Relaxed structures from a DFT study of Si on Re's site at the I2 stacking fault on (0001) in Re (P63/mmc)

They can include metastable forms and reference structures, such as a clean host or a free molecule. Learned potentials proposed many of the starting structures, and made any amorphous part.

A guest at one site (Re143Si), relaxed in r2SCAN:
144
Lattice="8.2762 -4.7783 0 0 9.5565 0 -1.3794 -0.7964 26.7764" pbc="T T T"
Re 6.897 -3.981 2.209
Re 2.759 -1.594 2.211
Re 4.137 0.797 2.209
Re 6.896 0.796 2.214
Re -0.001 3.186 2.211
Re 2.758 3.184 2.209
Re 4.137 5.574 2.214
Re 0 7.963 2.209
Re 5.517 -1.594 2.26
Re 1.378 0.796 2.27
Re 5.518 3.186 2.262
Re 1.378 5.575 2.26
Re 4.131 -2.389 4.458
Re 6.903 -2.39 4.456
Re -0.004 -0.002 4.455
Re 2.769 -0.001 4.455
Re 5.518 0.011 4.455
Re 1.384 2.399 4.455
Re 4.138 2.389 4.458
Re 6.911 2.389 4.455
Re -0.003 4.772 4.458
Re 2.769 4.773 4.455
Re 5.525 4.79 4.455
Re 1.382 7.173 4.456
Re 1.379 0.796 6.63
Re 6.9 -3.986 6.73
Re 2.763 -1.589 6.729
Re 5.523 -1.596 6.654
Re 4.136 0.791 6.728
Re 6.896 0.797 6.701
Re 0.006 3.187 6.729
Re 2.753 3.186 6.728
Re 5.513 3.183 6.653
Re 1.379 5.582 6.654
Re 4.138 5.573 6.701
Re -0.002 7.968 6.73
Re 4.151 -2.389 8.909
Re 6.892 -2.383 8.915
Re 0.021 0.012 8.901
Re 2.745 0.012 8.896
Re 5.528 -0.006 8.909
Re 1.383 2.371 8.896
Re 4.149 2.396 8.911
Re 6.89 2.389 8.909
Re 0.007 4.79 8.909
Re 2.758 4.79 8.909
Re 5.514 4.772 8.909
Re 1.382 7.16 8.915
Re 6.867 -3.983 11.14
Re 2.771 -1.617 11.14
Re 4.165 0.796 11.138
Re -0.015 3.208 11.14
Re 2.772 3.209 11.138
Re -0.016 7.939 11.14
Re 5.52 -1.595 11.181
Si 1.382 0.798 11.19
Re 6.897 0.794 11.151
Re 5.512 3.182 11.182
Re 1.378 5.578 11.181
Re 4.136 5.576 11.151
Re 5.503 -3.184 13.381
Re 1.378 -0.821 13.411
Re 4.128 -0.789 13.371
Re 6.889 -0.788 13.381
Re -0.022 1.604 13.411
Re 2.781 1.606 13.418
Re 5.531 1.593 13.38
Re 1.38 3.97 13.371
Re 4.145 3.994 13.38
Re 6.905 3.987 13.372
Re -0.006 6.357 13.381
Re 2.762 6.36 13.381
Re 4.135 -2.39 15.608
Re 6.899 -2.396 15.607
Re -0.002 -0.001 15.612
Re 2.752 -0.002 15.622
Re 5.511 -0.006 15.618
Re 1.374 2.385 15.622
Re 4.128 2.383 15.599
Re 6.891 2.389 15.619
Re -0.002 4.776 15.608
Re 2.751 4.776 15.618
Re 5.514 4.773 15.619
Re 1.375 7.173 15.607
Re 5.515 -3.186 17.85
Re 1.378 -0.797 17.847
Re 6.899 -0.795 17.848
Re -0.001 1.591 17.847
Re 2.759 1.593 17.845
Re 5.515 1.593 17.85
Re 4.137 3.98 17.85
Re -0.001 6.369 17.85
Re 2.761 6.372 17.848
Re 4.142 -0.8 17.854
Re 1.378 3.987 17.854
Re 6.895 3.981 17.851
Re 4.134 -2.391 20.086
Re 6.893 -2.39 20.068
Re -0.004 -0.002 20.087
Re 2.756 -0.001 20.062
Re 5.514 -0.002 20.066
Re 1.377 2.387 20.062
Re 4.138 2.389 20.09
Re 6.895 2.387 20.065
Re -0.004 4.776 20.086
Re 2.755 4.776 20.066
Re 5.515 4.777 20.065
Re 1.377 7.164 20.068
Re 5.521 -3.185 22.31
Re 1.385 -0.797 22.313
Re 4.14 -0.792 22.31
Re 6.895 -0.798 22.312
Re 0.002 1.597 22.313
Re 2.758 1.592 22.313
Re 5.523 1.593 22.31
Re 1.384 3.982 22.31
Re 4.141 3.987 22.31
Re 6.896 3.981 22.312
Re 0.002 6.374 22.31
Re 2.757 6.37 22.312
Re 4.136 -2.391 24.516
Re 6.895 -2.39 24.549
Re -0.002 -0.001 24.512
Re 5.514 -0.001 24.549
Re 4.136 2.388 24.514
Re -0.002 4.777 24.516
Re 2.756 4.776 24.549
Re 1.377 7.166 24.549
Re 2.756 -0.001 24.552
Re 1.377 2.388 24.552
Re 6.895 2.387 24.552
Re 5.515 4.778 24.552
Re 2.767 -3.18 26.771
Re 5.516 -3.181 26.773
Re -1.371 -0.791 26.768
Re 1.378 -0.792 26.77
Re 4.143 -0.799 26.774
Re 0.004 1.59 26.77
Re 2.767 1.598 26.77
Re 5.516 1.597 26.773
Re -1.371 3.986 26.771
Re 1.379 3.988 26.774
Re 4.141 3.978 26.773
Re 0.003 6.367 26.773

A guest at one site (Re143Si), relaxed in r2SCAN:
144
Lattice="8.2762 -4.7783 0 0 9.5565 0 -1.3794 -0.7964 26.7764" pbc="T T T"
Re 4.141 -2.389 0.029
Re 0.002 0.001 0.04
Re 4.138 2.389 0.029
Re 0.001 4.78 0.029
Re 6.886 -3.979 2.228
Re 2.754 -1.592 2.23
Re 5.523 -1.591 2.231
Re 1.387 0.801 2.226
Re 4.135 0.787 2.23
Re 6.889 0.8 2.229
Re -0.002 3.181 2.23
Re 2.749 3.187 2.23
Re 5.519 3.186 2.23
Re 1.384 5.579 2.231
Re 4.138 5.566 2.229
Re -0.002 7.953 2.228
Re 4.13 -2.382 4.433
Re 0.001 0.001 4.354
Re 4.149 2.395 4.434
Re 0.002 4.768 4.433
Re 6.895 -2.393 4.493
Re 2.757 0.007 4.494
Re 5.52 0.002 4.472
Re 1.385 2.385 4.494
Re 6.906 2.391 4.494
Re 2.762 4.779 4.472
Re 5.523 4.785 4.494
Re 1.375 7.168 4.493
Re 6.916 -3.992 6.676
Re 2.776 -1.601 6.692
Re 5.518 -1.593 6.693
Re 1.362 0.786 6.677
Re 4.138 0.796 6.694
Re 6.898 0.798 6.694
Re 0.001 3.204 6.692
Re 2.758 3.185 6.694
Re 5.502 3.177 6.691
Re 1.379 5.576 6.693
Re 4.14 5.575 6.694
Re 0.001 7.985 6.676
Re 4.129 -2.379 8.92
Re 6.888 -2.391 8.896
Re 2.764 0.015 8.897
Re 5.522 0.002 8.908
Re 1.395 2.387 8.897
Re 4.156 2.399 8.918
Re 6.91 2.383 8.896
Re 0.004 4.765 8.92
Re 2.763 4.782 8.908
Re 5.519 4.793 8.896
Re 1.374 7.16 8.896
Si 0.001 0.001 8.953
Re 6.893 0.795 11.15
Re 4.135 5.572 11.15
Re 6.882 -3.972 11.176
Re 2.759 -1.59 11.159
Re 5.52 -1.589 11.151
Re 1.397 0.807 11.177
Re 4.144 0.793 11.15
Re 0.002 3.185 11.159
Re 2.758 3.192 11.15
Re 5.517 3.185 11.16
Re 1.384 5.575 11.151
Re 0.002 7.946 11.176
Re 5.523 -3.189 13.363
Re 1.39 -0.802 13.389
Re 4.141 -0.801 13.368
Re 6.902 -0.792 13.357
Re 0.001 1.605 13.389
Re 2.756 1.591 13.352
Re 5.512 1.594 13.369
Re 1.377 3.987 13.368
Re 4.137 3.977 13.369
Re 6.888 3.977 13.372
Re 0 6.377 13.363
Re 2.765 6.373 13.357
Re 4.135 -2.392 15.634
Re 6.894 -2.388 15.624
Re -0.003 -0.002 15.629
Re 2.756 0.003 15.623
Re 5.517 -0.002 15.631
Re 1.38 2.386 15.623
Re 4.134 2.387 15.633
Re 6.897 2.391 15.623
Re -0.004 4.777 15.634
Re 2.757 4.779 15.631
Re 5.52 4.777 15.623
Re 1.379 7.165 15.624
Re 5.519 -3.187 17.831
Re 1.38 -0.796 17.828
Re 4.14 -0.797 17.832
Re 0 1.593 17.828
Re 5.516 1.593 17.829
Re 1.38 3.984 17.832
Re 4.137 3.981 17.829
Re 0 6.373 17.831
Re 6.898 -0.796 17.855
Re 2.757 1.592 17.859
Re 6.896 3.982 17.856
Re 2.76 6.372 17.855
Re 4.138 -2.389 20.081
Re 6.894 -2.395 20.082
Re 0.001 0 20.077
Re 2.754 -0.006 20.082
Re 5.511 0.001 20.082
Re 1.372 2.388 20.082
Re 4.14 2.39 20.08
Re 6.894 2.384 20.083
Re 0 4.778 20.081
Re 2.756 4.772 20.082
Re 5.512 4.778 20.083
Re 1.373 7.168 20.082
Re 5.518 -3.186 22.319
Re 1.38 -0.795 22.322
Re 4.139 -0.797 22.316
Re 6.897 -0.797 22.282
Re 0.001 1.592 22.322
Re 2.759 1.593 22.282
Re 5.518 1.593 22.32
Re 1.379 3.982 22.316
Re 4.138 3.982 22.32
Re 6.897 3.982 22.275
Re -0.001 6.372 22.319
Re 2.758 6.372 22.282
Re 4.129 -2.395 24.544
Re 6.893 -2.386 24.545
Re -0.008 -0.005 24.546
Re 2.756 0.003 24.543
Re 5.517 -0.006 24.544
Re 1.381 2.385 24.543
Re 4.128 2.384 24.546
Re 6.892 2.392 24.543
Re -0.009 4.773 24.544
Re 2.754 4.781 24.544
Re 5.518 4.773 24.543
Re 1.381 7.162 24.545
Re 5.52 -3.183 26.752
Re 1.382 -0.797 26.751
Re 4.14 -0.796 26.764
Re 0.001 1.595 26.751
Re 5.517 1.594 26.751
Re 1.381 3.983 26.764
Re 4.139 3.981 26.751
Re 0.003 6.372 26.752

A guest at one site (Re143Si), relaxed in r2SCAN:
144
Lattice="8.2762 -4.7783 0 0 9.5565 0 -1.3794 -0.7964 26.7764" pbc="T T T"
Re 8.273 -0.004 -0.002
Re 4.138 2.389 -0.002
Re 4.133 7.166 -0.002
Re 1.376 0.794 2.149
Re 5.523 -1.599 2.215
Re 6.894 0.795 2.246
Re 5.506 3.179 2.213
Re 1.377 5.582 2.215
Re 4.135 5.573 2.246
Re 6.896 -3.99 2.266
Re 2.759 -1.588 2.266
Re 4.133 0.789 2.266
Re 0.004 3.184 2.266
Re 2.749 3.185 2.266
Re -0.007 7.967 2.266
Re 0.012 0.007 4.439
Re 2.746 0.009 4.439
Re 1.381 2.374 4.439
Re 4.141 -2.39 4.456
Re 6.886 -2.382 4.461
Re 5.521 -0.001 4.459
Re 4.151 2.397 4.46
Re 6.895 2.388 4.457
Re 0.001 4.781 4.456
Re 2.759 4.782 4.459
Re 5.515 4.777 4.457
Re 1.38 7.155 4.461
Re 6.889 -3.999 6.686
Re 2.774 -1.591 6.686
Re 5.534 -1.604 6.701
Si 1.379 0.796 6.673
Re 4.142 0.779 6.687
Re 6.895 0.795 6.689
Re 0.009 3.198 6.686
Re 2.746 3.198 6.687
Re 5.497 3.174 6.702
Re 1.377 5.595 6.701
Re 4.136 5.574 6.689
Re -0.019 7.966 6.686
Re 4.138 -2.388 8.904
Re 6.892 -2.384 8.907
Re 0.014 0.008 8.917
Re 2.748 0.01 8.919
Re 5.52 0.004 8.904
Re 1.382 2.375 8.919
Re 4.149 2.396 8.908
Re 6.902 2.39 8.904
Re 0.001 4.778 8.904
Re 2.763 4.778 8.904
Re 5.52 4.782 8.904
Re 1.382 7.161 8.907
Re 6.904 -3.99 11.127
Re 2.76 -1.582 11.127
Re 4.13 0.79 11.128
Re 6.897 0.796 11.148
Re 0.01 3.181 11.127
Re 2.749 3.182 11.128
Re 4.138 5.575 11.148
Re -0.003 7.974 11.127
Re 5.531 -1.6 11.156
Re 1.38 0.797 11.219
Re 5.503 3.177 11.156
Re 1.38 5.59 11.156
Re 5.517 -3.187 13.378
Re 1.378 -0.803 13.377
Re 4.14 -0.797 13.373
Re 6.899 -0.795 13.376
Re -0.006 1.595 13.377
Re 2.766 1.597 13.379
Re 5.517 1.591 13.378
Re 1.379 3.984 13.373
Re 4.137 3.983 13.378
Re 6.895 3.981 13.372
Re -0.002 6.372 13.378
Re 2.761 6.373 13.376
Re 4.136 -2.391 15.629
Re 6.892 -2.387 15.624
Re -0.001 -0.001 15.626
Re 2.756 0 15.614
Re 5.514 -0.003 15.619
Re 1.378 2.387 15.614
Re 4.14 2.39 15.634
Re 6.895 2.389 15.618
Re -0.002 4.777 15.629
Re 2.755 4.777 15.619
Re 5.516 4.776 15.618
Re 1.378 7.162 15.624
Re 5.521 -3.186 17.843
Re 1.382 -0.796 17.844
Re 4.14 -0.793 17.844
Re 6.899 -0.796 17.845
Re 0.002 1.595 17.844
Re 2.759 1.593 17.846
Re 5.521 1.592 17.843
Re 1.383 3.982 17.844
Re 4.14 3.985 17.843
Re 6.897 3.982 17.847
Re 0.001 6.374 17.843
Re 2.76 6.373 17.845
Re 4.139 -2.391 20.066
Re 6.897 -2.391 20.088
Re 0 0 20.06
Re 2.758 -0.001 20.09
Re 5.516 -0.002 20.085
Re 1.378 2.389 20.09
Re 4.137 2.388 20.064
Re 6.895 2.388 20.09
Re -0.001 4.78 20.066
Re 2.756 4.778 20.085
Re 5.515 4.777 20.09
Re 1.378 7.168 20.088
Re 5.517 -3.182 22.312
Re 1.379 -0.792 22.307
Re 4.142 -0.798 22.31
Re 6.904 -0.793 22.308
Re 0.004 1.59 22.307
Re 2.765 1.596 22.307
Re 5.516 1.596 22.31
Re 1.38 3.986 22.31
Re 4.14 3.979 22.31
Re 6.903 3.985 22.305
Re 0.003 6.369 22.312
Re 2.765 6.375 22.308
Re 6.893 -2.391 24.533
Re 2.757 0 24.532
Re 5.515 -0.003 24.539
Re 1.379 2.387 24.532
Re 6.894 2.387 24.531
Re 2.755 4.777 24.539
Re 5.514 4.777 24.531
Re 1.376 7.165 24.533
Re 4.135 -2.391 24.573
Re -0.003 -0.002 24.583
Re 4.136 2.388 24.572
Re -0.003 4.776 24.573
Re 5.521 -3.186 26.77
Re 1.388 -0.798 26.77
Re 4.139 -0.788 26.771
Re 0.003 1.601 26.77
Re 5.526 1.592 26.77
Re 1.387 3.979 26.771
Re 4.142 3.99 26.77
Re 6.894 3.98 26.772
Re 0.002 6.374 26.77

A guest at one site (Re143Si), relaxed in r2SCAN:
144
Lattice="8.2762 -4.7783 0 0 9.5565 0 -1.3794 -0.7964 26.7764" pbc="T T T"
Re 6.891 -2.382 -0.001
Re 5.522 0.001 -0.003
Re 6.898 2.387 -0.003
Re 2.761 4.782 -0.003
Re 5.516 4.78 -0.003
Re 1.382 7.159 -0.001
Re 6.89 -4.003 2.228
Re 2.774 -1.588 2.229
Re 5.534 -1.605 2.226
Si 1.38 0.797 2.214
Re 4.139 0.776 2.229
Re 6.896 0.793 2.229
Re 0.012 3.196 2.229
Re 2.742 3.197 2.229
Re 5.495 3.173 2.226
Re 1.377 5.594 2.226
Re 4.134 5.575 2.229
Re -0.022 7.968 2.228
Re 5.52 0.001 4.449
Re 6.898 2.389 4.45
Re 2.76 4.78 4.449
Re 5.518 4.779 4.45
Re 4.14 -2.388 4.451
Re 6.889 -2.383 4.451
Re 0.016 0.009 4.463
Re 2.743 0.012 4.465
Re 1.382 2.37 4.465
Re 4.152 2.397 4.453
Re 0.002 4.779 4.451
Re 1.381 7.158 4.451
Re 6.897 -3.992 6.653
Re 2.763 -1.588 6.653
Re 5.527 -1.599 6.697
Re 4.134 0.787 6.654
Re 6.896 0.795 6.674
Re 0.006 3.187 6.653
Re 2.748 3.187 6.654
Re 5.504 3.178 6.697
Re 1.378 5.586 6.697
Re 4.137 5.574 6.674
Re -0.009 7.969 6.653
Re 1.378 0.795 6.774
Re 4.134 -2.39 8.905
Re 6.9 -2.388 8.904
Re -0.004 -0.002 8.908
Re 2.766 -0.002 8.909
Re 5.518 0.007 8.905
Re 1.381 2.397 8.909
Re 4.14 2.39 8.904
Re 6.905 2.388 8.905
Re -0.002 4.775 8.905
Re 2.765 4.775 8.905
Re 5.521 4.786 8.905
Re 1.382 7.17 8.904
Re 5.516 -1.592 11.134
Re 1.38 0.797 11.125
Re 5.518 3.186 11.134
Re 1.38 5.573 11.134
Re 6.894 -3.982 11.165
Re 2.759 -1.594 11.166
Re 4.14 0.798 11.165
Re 6.897 0.795 11.155
Re -0.001 3.186 11.166
Re 2.761 3.186 11.165
Re 4.137 5.575 11.155
Re -0.002 7.962 11.165
Re 5.516 -3.183 13.372
Re 1.379 -0.794 13.376
Re 4.141 -0.796 13.377
Re 6.895 -0.799 13.376
Re 0.002 1.591 13.376
Re 2.759 1.593 13.378
Re 5.52 1.596 13.374
Re 1.381 3.984 13.377
Re 4.142 3.983 13.374
Re 6.894 3.98 13.379
Re 0.002 6.369 13.372
Re 2.756 6.371 13.376
Re 4.137 -2.391 15.624
Re 6.897 -2.391 15.632
Re -0.002 -0.001 15.619
Re 2.758 -0.003 15.634
Re 5.516 0 15.63
Re 1.377 2.39 15.634
Re 4.135 2.387 15.622
Re 6.896 2.387 15.633
Re -0.002 4.778 15.624
Re 2.758 4.777 15.63
Re 5.515 4.778 15.633
Re 1.378 7.169 15.632
Re 5.518 -3.183 17.848
Re 1.38 -0.792 17.844
Re 4.142 -0.797 17.846
Re 6.901 -0.794 17.843
Re 0.004 1.591 17.844
Re 2.762 1.595 17.844
Re 5.517 1.594 17.846
Re 1.38 3.986 17.846
Re 4.139 3.981 17.846
Re 6.899 3.983 17.84
Re 0.003 6.37 17.848
Re 2.763 6.373 17.843
Re 4.136 -2.391 20.102
Re 6.895 -2.39 20.077
Re -0.001 -0.001 20.115
Re 2.759 0.001 20.076
Re 5.517 -0.001 20.084
Re 1.38 2.389 20.076
Re 4.136 2.388 20.102
Re 6.896 2.388 20.076
Re -0.003 4.777 20.102
Re 2.757 4.778 20.084
Re 5.516 4.778 20.076
Re 1.377 7.166 20.077
Re 5.52 -3.184 22.308
Re 1.386 -0.797 22.308
Re 4.139 -0.79 22.309
Re 6.895 -0.8 22.313
Re 0.003 1.599 22.308
Re 2.76 1.594 22.313
Re 5.525 1.593 22.309
Re 1.385 3.98 22.309
Re 4.142 3.989 22.309
Re 6.895 3.981 22.312
Re 0.002 6.373 22.308
Re 2.755 6.371 22.313
Re 4.144 -2.396 24.539
Re -0.002 -0.001 24.475
Re 4.126 2.382 24.54
Re -0.003 4.786 24.539
Re 6.9 -2.392 24.576
Re 2.753 -0.008 24.576
Re 5.515 -0.002 24.556
Re 1.369 2.388 24.576
Re 6.889 2.393 24.577
Re 2.755 4.777 24.556
Re 5.517 4.769 24.577
Re 1.379 7.171 24.576
Re 2.761 -3.186 26.771
Re -1.369 -0.79 26.756
Re 1.369 -0.788 26.756
Re 0.003 1.58 26.756
Re 2.77 1.599 26.773
Re -1.379 3.984 26.771

A guest at one site (Re143Si), relaxed in r2SCAN:
144
Lattice="8.2762 -4.7783 0 0 9.5565 0 -1.3794 -0.7964 26.7764" pbc="T T T"
Re 4.124 -2.377 -0.002
Si 0 0 0.01
Re 4.161 2.402 -0.001
Re 0.004 4.76 -0.002
Re 6.907 -3.99 2.244
Re 2.764 -1.599 2.22
Re 5.516 -1.592 2.226
Re 1.371 0.791 2.243
Re 4.14 0.794 2.222
Re 6.895 0.794 2.223
Re -0.002 3.193 2.22
Re 2.757 3.188 2.222
Re 5.507 3.18 2.224
Re 1.38 5.573 2.226
Re 4.135 5.574 2.223
Re -0.002 7.976 2.244
Re 6.896 -2.393 4.424
Re 2.758 0.009 4.423
Re 5.52 0.001 4.442
Re 1.387 2.384 4.423
Re 6.906 2.39 4.424
Re 2.761 4.78 4.442
Re 5.523 4.786 4.424
Re 1.376 7.169 4.424
Re 4.132 -2.383 4.453
Re 0 0 4.515
Re 4.148 2.395 4.453
Re 0.002 4.77 4.453
Re 6.893 -3.98 6.69
Re 2.759 -1.594 6.691
Re 5.521 -1.592 6.686
Re 1.381 0.798 6.686
Re 4.136 0.791 6.689
Re 6.893 0.8 6.688
Re -0.001 3.186 6.691
Re 2.753 3.186 6.689
Re 5.515 3.184 6.687
Re 1.382 5.578 6.686
Re 4.139 5.57 6.688
Re -0.001 7.96 6.69
Re 4.14 -2.388 8.893
Re 6.899 -2.386 8.908
Re 0.001 0.001 8.884
Re 2.761 0.001 8.909
Re 5.519 0 8.903
Re 1.381 2.39 8.909
Re 4.139 2.39 8.892
Re 6.896 2.391 8.909
Re 0.002 4.779 8.893
Re 2.76 4.78 8.903
Re 5.519 4.777 8.909
Re 1.383 7.168 8.908
Re 6.897 -3.981 11.159
Re 2.759 -1.592 11.155
Re 5.516 -1.595 11.158
Re 1.379 0.796 11.162
Re 4.138 0.795 11.156
Re 6.896 0.797 11.158
Re 0.001 3.185 11.155
Re 2.757 3.187 11.156
Re 5.513 3.183 11.155
Re 1.377 5.574 11.158
Re 4.138 5.573 11.158
Re 0 7.964 11.159
Re 5.519 -3.189 13.385
Re 1.38 -0.796 13.386
Re 4.138 -0.797 13.382
Re 6.896 -0.798 13.365
Re 0 1.593 13.386
Re 2.759 1.593 13.366
Re 5.517 1.592 13.384
Re 1.379 3.982 13.382
Re 4.137 3.982 13.384
Re 6.894 3.98 13.358
Re -0.002 6.374 13.385
Re 2.757 6.371 13.365
Re 4.133 -2.393 15.628
Re 6.893 -2.387 15.628
Re -0.005 -0.003 15.627
Re 2.756 0.002 15.628
Re 5.517 -0.003 15.628
Re 1.379 2.386 15.628
Re 4.131 2.385 15.628
Re 6.894 2.392 15.626
Re -0.006 4.775 15.628
Re 2.756 4.78 15.628
Re 5.518 4.774 15.626
Re 1.379 7.163 15.628
Re 5.52 -3.184 17.834
Re 1.381 -0.796 17.834
Re 4.139 -0.796 17.845
Re 0.001 1.594 17.834
Re 5.517 1.593 17.834
Re 1.38 3.983 17.845
Re 4.138 3.981 17.834
Re 0.003 6.372 17.834
Re 6.898 -0.796 17.873
Re 2.759 1.593 17.872
Re 6.897 3.982 17.887
Re 2.76 6.371 17.873
Re 4.143 -2.388 20.084
Re 6.894 -2.393 20.084
Re 0.006 0.003 20.083
Re 2.755 -0.009 20.082
Re 5.51 0.005 20.082
Re 1.37 2.39 20.082
Re 4.139 2.389 20.086
Re 6.895 2.382 20.082
Re 0.004 4.782 20.084
Re 2.759 4.77 20.082
Re 5.51 4.78 20.082
Re 1.374 7.167 20.084
Re 6.898 3.982 22.222
Re 5.516 -3.19 22.347
Re 1.379 -0.787 22.348
Re 4.14 -0.795 22.326
Re 6.898 -0.807 22.295
Re 0.008 1.588 22.348
Re 2.771 1.6 22.295
Re 5.528 1.592 22.346
Re 1.381 3.983 22.326
Re 4.143 3.991 22.346
Re -0.004 6.372 22.347
Re 2.75 6.378 22.295
Re 4.135 -2.391 24.544
Re 6.894 -2.378 24.547
Re -0.016 -0.009 24.534
Re 2.758 -0.001 24.548
Re 5.516 -0.002 24.548
Re 1.378 2.389 24.548
Re 4.123 2.38 24.542
Re 6.894 2.408 24.533
Re -0.003 4.777 24.544
Re 2.756 4.778 24.548
Re 5.532 4.766 24.533
Re 1.387 7.16 24.547
Re 5.503 -3.19 26.765
Re 1.386 -0.774 26.766
Re 4.143 -0.797 26.767
Re 0.023 1.588 26.766
Re 5.536 1.582 26.765
Re 1.381 3.986 26.767
Re 4.138 4.003 26.765
Re -0.011 6.361 26.765
